Relaxed structures: F-43m ScPtSb(110) on Cc Cu2SiS3(010)

4 cells of ScPtSb(110) on 3 of Cu2SiS3(010), with [001] along [100]; the film is strained by +0.4% and −1.7% in the plane and +0.7% along its normal. The learned potential PET-MAD placed the film on the substrate, for up to three pairs of terminations. DFT then relaxed up to 6 Å on each side of the interface, with the rest of the substrate held and the rest of the film rigid, and the same atoms of each slab alone.

The interface (48 Cu, 40 Pt, 72 S, 40 Sb, 40 Sc and 24 Si atoms), relaxed in r2SCAN+rVV10:
264
Lattice="-1.9758 5.9656 0 -16.8234 -5.9656 0 0 0 57.6" pbc="T T F"
S -16.695 -3.639 7.138
S -10.429 -3.639 7.138
S -6.138 2.327 7.138
S -14.73 -0.773 7.27
S -8.464 -0.773 7.27
S -2.197 -0.773 7.27
Si -15.069 -2.683 7.985
Si -8.803 -2.683 7.985
Cu -12.928 0.334 8.016
Cu -6.662 0.334 8.016
Cu -0.395 0.334 8.016
Si -4.512 3.282 7.985
Cu -17.611 -2.998 9.12
Cu -11.344 -2.998 9.12
Cu -7.054 2.967 9.12
S -13.631 -3.644 9.155
Cu -15.604 -0.008 9.245
Cu -9.337 -0.008 9.245
Cu -3.071 -0.008 9.245
S -9.34 2.322 9.155
S -3.074 2.322 9.155
S -17.798 -0.695 9.421
S -11.531 -0.695 9.421
S -5.265 -0.695 9.421
Si -16.727 -5.835 11.111
S -16.816 -3.738 11.148
S -10.549 -3.738 11.148
Cu -14.659 -2.973 11.061
Cu -8.393 -2.973 11.061
Si -12.436 0.13 11.111
Si -6.17 0.13 11.111
S -6.259 2.228 11.148
Cu -4.102 2.993 11.061
S -14.531 -0.656 11.217
S -8.264 -0.656 11.217
S -1.998 -0.656 11.217
S -17.667 -0.666 12.906
S -11.401 -0.666 12.906
S -5.134 -0.666 12.906
S -13.692 -3.732 12.999
Cu -17.81 -2.976 13.035
Cu -11.544 -2.976 13.035
Si -15.581 0.141 13.004
Si -9.314 0.141 13.004
Si -3.048 0.141 13.004
S -9.402 2.234 12.999
S -3.135 2.234 12.999
Cu -7.253 2.99 13.035
S -14.692 -0.691 14.71
S -8.426 -0.691 14.71
S -2.16 -0.691 14.71
Cu -12.546 0.014 14.776
Cu -6.279 0.014 14.776
Cu -0.013 0.014 14.776
Cu -14.691 -2.968 14.891
Cu -8.425 -2.968 14.891
Cu -4.134 2.997 14.891
S -16.838 -3.674 14.957
S -10.571 -3.674 14.957
S -6.281 2.292 14.957
Cu -15.665 0.007 16.632
Cu -9.399 0.007 16.632
Cu -3.132 0.007 16.632
Si -17.726 -2.842 16.663
Si -11.46 -2.842 16.663
S -17.813 -0.749 16.668
S -11.547 -0.749 16.668
S -5.28 -0.749 16.668
Si -7.169 3.124 16.663
S -13.546 -3.649 16.761
S -9.255 2.317 16.761
S -2.989 2.317 16.761
S -16.679 -3.649 18.439
S -10.413 -3.649 18.439
S -6.122 2.317 18.439
Si -14.593 -2.842 18.538
Si -8.326 -2.842 18.538
S -14.68 -0.749 18.532
S -8.414 -0.749 18.532
S -2.147 -0.749 18.532
Si -4.036 3.124 18.538
Cu -16.822 -5.959 18.569
Cu -12.532 0.007 18.569
Cu -6.265 0.007 18.569
S -13.704 -3.674 20.243
S -9.414 2.292 20.243
S -3.147 2.292 20.243
Cu -11.558 -2.968 20.31
Cu -7.267 2.997 20.31
Cu -1.001 2.997 20.31
Cu -15.679 0.014 20.424
Cu -9.412 0.014 20.424
Cu -3.146 0.014 20.424
S -17.826 -0.691 20.491
S -11.559 -0.691 20.491
S -5.293 -0.691 20.491
Si -16.738 -5.825 22.196
S -16.825 -3.732 22.201
S -10.559 -3.732 22.201
Cu -14.677 -2.976 22.165
Cu -8.411 -2.976 22.165
Si -12.448 0.141 22.196
Si -6.181 0.141 22.196
S -6.268 2.234 22.201
Cu -4.12 2.99 22.165
S -14.534 -0.666 22.295
S -8.268 -0.666 22.295
S -2.001 -0.666 22.295
S -17.662 -0.692 23.965
S -5.126 -0.67 23.984
S -11.424 -0.64 23.974
S -9.297 2.234 23.951
S -3.108 2.279 24.044
S -13.707 -3.765 24.085
Cu -17.759 -3.002 24.149
Cu -11.585 -2.936 24.065
Si -15.56 0.105 24.103
Si -9.331 0.149 24.055
Si -3.055 0.185 24.078
Cu -7.142 2.957 24.183
Cu -8.528 -2.942 25.64
Cu -6.387 0.095 25.742
Cu -0.068 0.078 25.734
S -14.651 -0.769 25.802
S -8.478 -0.705 25.766
S -2.213 -0.592 25.85
Cu -12.517 0.091 25.87
Cu -4.132 3.105 25.87
S -10.598 -3.609 25.961
S -16.765 -3.668 26.073
Cu -14.559 -3.093 26.104
S -6.202 2.29 26.131
S -9.372 2.256 27.426
S -17.857 -0.811 27.575
S -5.374 -0.805 27.581
Cu -15.794 0.076 27.588
S -11.57 -0.676 27.744
Cu -3.238 0.274 27.715
Si -7.425 3.032 27.742
S -13.262 -3.752 27.825
Cu -9.343 0.022 27.788
S -3.102 2.601 27.809
Si -1.013 3.022 27.754
Si -11.134 -2.859 27.908
Sc -13.24 0.343 29.697
Sc -4.827 3.435 29.811
Pt -5.568 -1.794 29.911
Sc -9.432 2.007 29.873
Pt -13.976 -4.685 30.015
Sb -16.719 -3.869 29.986
Pt -10.064 -3.219 30.001
Sb -8.365 -0.966 29.976
Sc -17.633 -0.795 30.024
Pt -1.464 -0.146 30.196
Sb -4.078 0.469 30.196
Sb -12.602 -2.404 30.418
Sc -6.229 -0.18 32.197
Sb -11.433 1.379 32.247
Sb -7.197 2.818 32.179
Sc -14.629 -3.123 32.317
Pt -17.196 -2.354 32.274
Sc -10.364 -1.607 32.298
Sb -15.575 -0.109 32.25
Pt -8.798 0.625 32.254
Sc -1.952 1.346 32.283
Pt -4.598 2.125 32.294
Sb -2.979 4.291 32.278
Pt -13.015 -0.783 32.442
Pt -14.134 -4.605 34.53
Sb -16.742 -3.863 34.526
Pt -9.9 -3.094 34.537
Pt -5.709 -1.641 34.473
Sc -17.688 -0.877 34.504
Sb -8.312 -0.858 34.51
Pt -1.506 -0.147 34.524
Sb -4.13 0.605 34.515
Sc -9.284 2.109 34.485
Sc -5.089 3.593 34.504
Sb -12.528 -2.357 34.553
Sc -13.494 0.673 34.571
Sc -14.604 -3.116 36.769
Pt -17.209 -2.368 36.769
Sc -10.398 -1.624 36.769
Pt -13.004 -0.877 36.769
Sb -15.619 -0.129 36.769
Sc -6.192 -0.133 36.769
Pt -8.798 0.614 36.769
Sb -11.413 1.363 36.769
Sc -1.986 1.359 36.769
Pt -4.592 2.106 36.769
Sb -7.207 2.854 36.769
Sb -3.002 4.345 36.769
Pt -14.119 -4.605 39.024
Sb -16.734 -3.857 39.024
Pt -9.913 -3.114 39.024
Sb -12.528 -2.366 39.024
Pt -5.707 -1.623 39.024
Sc -17.695 -0.879 39.025
Sb -8.322 -0.875 39.024
Pt -1.501 -0.131 39.024
Sc -13.489 0.613 39.025
Sb -4.117 0.617 39.024
Sc -9.283 2.104 39.025
Sc -5.077 3.596 39.025
Sc -14.604 -3.116 41.281
Pt -17.209 -2.368 41.28
Sc -10.398 -1.624 41.281
Pt -13.004 -0.877 41.28
Sb -15.619 -0.129 41.28
Sc -6.192 -0.133 41.281
Pt -8.798 0.614 41.28
Sb -11.413 1.363 41.28
Sc -1.986 1.359 41.281
Pt -4.592 2.106 41.28
Sb -7.207 2.854 41.28
Sb -3.002 4.345 41.28
Pt -14.119 -4.605 43.535
Sb -16.734 -3.857 43.535
Pt -9.913 -3.114 43.535
Sb -12.528 -2.366 43.535
Pt -5.707 -1.623 43.535
Sc -17.695 -0.879 43.536
Sb -8.322 -0.875 43.535
Pt -1.501 -0.131 43.535
Sc -13.489 0.613 43.536
Sb -4.117 0.617 43.535
Sc -9.283 2.104 43.536
Sc -5.077 3.596 43.536
Sc -14.604 -3.116 45.792
Pt -17.209 -2.368 45.791
Sc -10.398 -1.624 45.792
Pt -13.004 -0.877 45.791
Sb -15.619 -0.129 45.791
Sc -6.192 -0.133 45.792
Pt -8.798 0.614 45.791
Sb -11.413 1.363 45.791
Sc -1.986 1.359 45.792
Pt -4.592 2.106 45.791
Sb -7.207 2.854 45.791
Sb -3.002 4.345 45.791
Pt -14.122 -4.593 48.038
Sb -16.734 -3.873 48.036
Pt -9.916 -3.102 48.038
Sb -12.528 -2.382 48.036
Pt -5.71 -1.61 48.038
Sb -8.322 -0.89 48.036
Pt -1.504 -0.119 48.038
Sb -4.116 0.601 48.036
Sc -17.701 -0.861 48.052
Sc -13.495 0.63 48.052
Sc -9.289 2.122 48.052
Sc -5.083 3.613 48.052
Pt -17.253 -2.285 50.119
Pt -13.047 -0.793 50.119
Pt -8.841 0.698 50.119
Pt -4.635 2.19 50.119
Sc -14.645 -3.039 50.203
Sc -10.439 -1.547 50.203
Sc -6.233 -0.056 50.203
Sc -2.027 1.435 50.203
Sb -15.677 -0.035 50.484
Sb -11.471 1.456 50.484
Sb -7.265 2.948 50.484
Sb -3.059 4.439 50.484

The strained slab of F-43m ScPtSb(110) alone (40 Pt, 40 Sb and 40 Sc atoms), relaxed in r2SCAN+rVV10:
120
Lattice="-1.9758 5.9656 0 -16.8234 -5.9656 0 0 0 34.56" pbc="T T F"
Sb -16.805 -3.748 6.957
Sb -12.6 -2.257 6.957
Sb -8.394 -0.765 6.957
Sb -4.188 0.726 6.957
Sc -17.75 -0.806 7.238
Sc -13.545 0.685 7.238
Sc -9.339 2.177 7.238
Sc -5.133 3.668 7.238
Pt -14.173 -4.559 7.342
Pt -9.967 -3.068 7.342
Pt -5.761 -1.577 7.342
Pt -1.555 -0.085 7.342
Sc -14.61 -3.107 9.375
Pt -17.229 -2.334 9.422
Sc -10.404 -1.615 9.375
Pt -13.023 -0.843 9.422
Sb -15.62 -0.16 9.406
Sc -6.198 -0.124 9.375
Pt -8.817 0.648 9.422
Sb -11.414 1.331 9.406
Sc -1.992 1.367 9.375
Pt -4.611 2.14 9.422
Sb -7.208 2.823 9.406
Sb -3.002 4.314 9.406
Pt -14.124 -4.618 11.648
Sb -16.738 -3.866 11.638
Pt -9.918 -3.126 11.648
Sb -12.532 -2.374 11.638
Pt -5.713 -1.635 11.648
Sb -8.326 -0.883 11.638
Pt -1.507 -0.143 11.648
Sb -4.121 0.608 11.638
Sc -17.702 -0.879 11.651
Sc -13.496 0.613 11.651
Sc -9.291 2.104 11.651
Sc -5.085 3.595 11.651
Sc -14.605 -3.13 13.893
Pt -17.211 -2.383 13.893
Sc -10.399 -1.639 13.893
Pt -13.005 -0.892 13.893
Sb -15.62 -0.144 13.893
Sc -6.194 -0.148 13.893
Pt -8.799 0.6 13.893
Sb -11.415 1.348 13.893
Sc -1.988 1.344 13.893
Pt -4.593 2.091 13.893
Sb -7.209 2.839 13.893
Sb -3.003 4.331 13.893
Pt -14.12 -4.62 16.148
Sb -16.735 -3.872 16.148
Pt -9.914 -3.129 16.148
Sb -12.53 -2.381 16.148
Pt -5.708 -1.637 16.148
Sc -17.696 -0.893 16.149
Sb -8.324 -0.889 16.148
Pt -1.502 -0.146 16.148
Sc -13.49 0.598 16.149
Sb -4.118 0.602 16.148
Sc -9.284 2.089 16.149
Sc -5.078 3.581 16.149
Sc -14.605 -3.13 18.404
Pt -17.211 -2.383 18.404
Sc -10.399 -1.639 18.404
Pt -13.005 -0.892 18.404
Sb -15.62 -0.144 18.404
Sc -6.194 -0.148 18.404
Pt -8.799 0.6 18.404
Sb -11.415 1.348 18.404
Sc -1.988 1.344 18.404
Pt -4.593 2.091 18.404
Sb -7.209 2.839 18.404
Sb -3.003 4.331 18.404
Pt -14.12 -4.62 20.659
Sb -16.735 -3.872 20.659
Pt -9.914 -3.129 20.659
Sb -12.53 -2.381 20.659
Pt -5.708 -1.637 20.659
Sc -17.696 -0.893 20.66
Sb -8.324 -0.889 20.659
Pt -1.502 -0.146 20.659
Sc -13.49 0.598 20.66
Sb -4.118 0.602 20.659
Sc -9.284 2.089 20.66
Sc -5.078 3.581 20.66
Sc -14.605 -3.13 22.916
Pt -17.211 -2.383 22.915
Sc -10.399 -1.639 22.916
Pt -13.005 -0.892 22.915
Sb -15.62 -0.144 22.915
Sc -6.194 -0.148 22.916
Pt -8.799 0.6 22.915
Sb -11.415 1.348 22.915
Sc -1.988 1.344 22.916
Pt -4.593 2.091 22.915
Sb -7.209 2.839 22.915
Sb -3.003 4.331 22.915
Pt -14.123 -4.608 25.162
Sb -16.735 -3.888 25.16
Pt -9.917 -3.116 25.162
Sb -12.529 -2.396 25.16
Pt -5.711 -1.625 25.162
Sc -17.702 -0.876 25.175
Sb -8.324 -0.905 25.16
Pt -1.506 -0.134 25.162
Sc -13.496 0.616 25.175
Sb -4.118 0.586 25.16
Sc -9.29 2.107 25.175
Sc -5.084 3.599 25.175
Pt -17.254 -2.299 27.243
Pt -13.048 -0.808 27.243
Pt -8.842 0.683 27.243
Pt -4.636 2.175 27.243
Sc -14.646 -3.054 27.327
Sc -10.441 -1.562 27.327
Sc -6.235 -0.071 27.327
Sc -2.029 1.421 27.327
Sb -15.678 -0.05 27.608
Sb -11.472 1.442 27.608
Sb -7.266 2.933 27.608
Sb -3.06 4.425 27.608
